Relaxed crystal structures

CaHf2N3 (C2/m), relaxed in r2SCAN:
{"group": "C2/m", "cell": {"a": 5.645, "b": 9.767, "c": 5.686, "beta": 109.3}, "sites": [["Ca", "4g", 0, 0.1665, 0], ["Hf", "2b", 0, 0.5, 0], ["Hf", "2c", 0, 0, 0.5], ["Hf", "4h", 0, 0.6672, 0.5], ["N", "4i", 0.2728, 0, 0.2694], ["N", "8j", 0.2481, 0.3414, 0.2686]]}

MgZr2N3 (C2/m), relaxed in r2SCAN:
{"group": "C2/m", "cell": {"a": 5.549, "b": 9.614, "c": 5.538, "beta": 109.45}, "sites": [["Mg", "4g", 0, 0.1663, 0], ["Zr", "2b", 0, 0.5, 0], ["Zr", "2c", 0, 0, 0.5], ["Zr", "4h", 0, 0.6696, 0.5], ["N", "4i", 0.2528, 0, 0.2534], ["N", "8j", 0.2495, 0.3338, 0.2507]]}

MgHfZrN3 (C2/m), relaxed in r2SCAN:
{"group": "C2/m", "cell": {"a": 5.522, "b": 9.566, "c": 5.516, "beta": 109.59}, "sites": [["Mg", "4g", 0, 0.1667, 0], ["Zr", "2b", 0, 0.5, 0], ["Zr", "2c", 0, 0, 0.5], ["Hf", "4h", 0, 0.6701, 0.5], ["N", "4i", 0.2552, 0, 0.2553], ["N", "8j", 0.2481, 0.3311, 0.2533]]}

Mg2HfZr3N6 (C2/m), relaxed in PBEsol:
{"group": "C2/m", "cell": {"a": 5.504, "b": 9.54, "c": 5.496, "beta": 109.35}, "sites": [["Mg", "4g", 0, 0.1661, 0], ["Zr", "2b", 0, 0.5, 0], ["Hf", "2c", 0, 0, 0.5], ["Zr", "4h", 0, 0.6691, 0.5], ["N", "4i", 0.2508, 0, 0.255], ["N", "8j", 0.2524, 0.3355, 0.2519]]}

Mg5Hf9N14 (C2/m), relaxed in r2SCAN:
{"group": "C2/m", "cell": {"a": 5.488, "b": 22.188, "c": 5.483, "beta": 109.48}, "sites": [["Mg", "2a", 0, 0, 0], ["Hf", "4g", 0, 0.1431, 0], ["Mg", "4g", 0, 0.2862, 0], ["Mg", "4g", 0, 0.4306, 0], ["Hf", "2d", 0, 0.5, 0.5], ["Hf", "4h", 0, 0.0706, 0.5], ["Hf", "4h", 0, 0.2159, 0.5], ["Hf", "4h", 0, 0.3573, 0.5], ["N", "4i", 0.7531, 0, 0.2598], ["N", "8j", 0.2492, 0.0718, 0.2524], ["N", "8j", 0.2498, 0.2139, 0.2508], ["N", "8j", 0.254, 0.3573, 0.2541]]}

Mg5Hf7Zr2N14 (C2/m), relaxed in r2SCAN:
{"group": "C2/m", "cell": {"a": 5.502, "b": 22.253, "c": 5.497, "beta": 109.5}, "sites": [["Mg", "2a", 0, 0, 0], ["Zr", "4g", 0, 0.1431, 0], ["Mg", "4g", 0, 0.2862, 0], ["Mg", "4g", 0, 0.4307, 0], ["Hf", "2d", 0, 0.5, 0.5], ["Hf", "4h", 0, 0.0706, 0.5], ["Hf", "4h", 0, 0.2158, 0.5], ["Hf", "4h", 0, 0.3574, 0.5], ["N", "4i", 0.7537, 0, 0.2602], ["N", "8j", 0.251, 0.0713, 0.2552], ["N", "8j", 0.252, 0.2145, 0.2537], ["N", "8j", 0.2524, 0.3574, 0.2568]]}

Mg2HfZr3N6 (P-1), relaxed in r2SCAN:
{"group": "P-1", "cell": {"a": 5.519, "b": 6.383, "c": 8.436, "alpha": 79.23, "beta": 77.51, "gamma": 73.42}, "sites": [["Mg", "2i", 0.0048, 0.1594, 0.3348], ["Mg", "2i", 0.4949, 0.8409, 0.1648], ["Hf", "1a", 0, 0, 0], ["Hf", "1h", 0.5, 0.5, 0.5], ["Zr", "1c", 0, 0.5, 0], ["Zr", "1f", 0.5, 0, 0.5], ["Zr", "2i", 0.0018, 0.3303, 0.6673], ["Zr", "2i", 0.4989, 0.6695, 0.833], ["N", "2i", 0.2436, 0.1694, 0.082], ["N", "2i", 0.2478, 0.9997, 0.7525], ["N", "2i", 0.2498, 0.6719, 0.083], ["N", "2i", 0.2512, 0.3334, 0.4168], ["N", "2i", 0.2526, 0.5, 0.7477], ["N", "2i", 0.2557, 0.8271, 0.4194]]}

Mg2HfZr3N6 (P3m1), relaxed in r2SCAN:
{"group": "P3m1", "cell": {"a": 3.204, "c": 15.832}, "sites": [["Mg", "1a", 0, 0, 0], ["N", "1b", "1/3", "2/3", 0.0878], ["Hf", "1c", "2/3", "1/3", 0.1601], ["N", "1a", 0, 0, 0.248], ["Zr", "1c", "2/3", "1/3", 0.3413], ["N", "1b", "1/3", "2/3", 0.4172], ["Mg", "1a", 0, 0, 0.5009], ["N", "1c", "2/3", "1/3", 0.5848], ["Zr", "1b", "1/3", "2/3", 0.6605], ["N", "1a", 0, 0, 0.7513], ["Zr", "1b", "1/3", "2/3", 0.8417], ["N", "1c", "2/3", "1/3", 0.9194]]}

Mg2HfZr3N6 (P63/mmc), relaxed in r2SCAN:
{"group": "P6_3/mmc", "cell": {"a": 3.204, "c": 31.265}, "sites": [["Hf", "2a", 0, 0, 0], ["N", "4f", "1/3", "2/3", 0.0386], ["Mg", "4f", "2/3", "1/3", 0.0815], ["N", "4e", 0, 0, 0.1244], ["Zr", "4f", "1/3", "2/3", 0.1637], ["N", "4f", "2/3", "1/3", 0.2044], ["Zr", "2b", 0, 0, 0.25]]}
